Relaxed structures: WSSe on CdPSe3

In the stack, the two sheets are strained by up to about 3% to share a cell.

The stack (Cd6P6S13Se31W13), relaxed in r2SCAN+rVV10:
69
Lattice="11.4883 0 0 5.7441 9.9492 0 0 0 24.331" pbc="T T F"
Se 1.99 1.02 7.019
Se 5.634 1.084 7.019
Se 9.61 1.213 7.019
Se 7.732 4.338 7.017
Se 11.377 4.401 7.017
Se 3.866 4.528 7.019
Se 5.633 7.717 7.017
Se 13.476 7.651 7.017
Se 9.612 7.845 7.016
P 9.573 3.318 7.644
P 3.829 6.633 7.646
P 9.574 9.947 7.645
Cd 1.915 3.318 8.714
Cd 7.66 6.633 8.715
Cd 13.402 9.947 8.715
Cd 0 -0.001 8.825
Cd 5.745 3.317 8.828
Cd 11.488 6.633 8.83
P 9.573 3.321 9.897
P 3.828 6.632 9.899
P 9.576 9.945 9.899
Se 3.795 2.099 10.533
Se 7.767 2.239 10.529
Se 11.416 2.3 10.518
Se 9.542 5.427 10.532
Se 5.669 5.612 10.535
Se 13.514 5.55 10.54
Se 15.274 8.739 10.525
Se 7.769 8.855 10.52
Se 11.416 8.924 10.537
Se 5.169 0.428 14.079
Se 8.267 1.186 14.084
Se 11.357 1.951 14.096
Se 2.956 2.725 14.086
Se 6.053 3.486 14.075
Se 9.146 4.245 14.083
Se 12.235 5.014 14.078
Se 3.845 5.783 14.078
Se 6.941 6.55 14.079
Se 10.029 7.314 14.074
Se 13.125 8.078 14.073
Se 16.224 8.846 14.088
Se 7.822 9.616 14.091
W 0.312 0.17 15.812
W 3.404 0.939 15.805
W 6.496 1.701 15.8
W 9.588 2.464 15.808
W 12.68 3.233 15.807
W 4.287 3.998 15.8
W 7.379 4.761 15.799
W 10.471 5.528 15.799
W 13.564 6.293 15.796
W 5.172 7.057 15.802
W 8.264 7.824 15.802
W 11.357 8.588 15.796
W 14.45 9.351 15.802
S 5.173 0.424 17.349
S 6.054 3.486 17.347
S 12.239 5.022 17.348
S 3.843 5.782 17.348
S 10.032 7.315 17.347
S 13.122 8.075 17.346
S 8.26 1.188 17.351
S 11.357 1.957 17.357
S 2.962 2.724 17.352
S 9.146 4.253 17.35
S 6.938 6.546 17.35
S 16.216 8.842 17.353
S 7.826 9.608 17.353
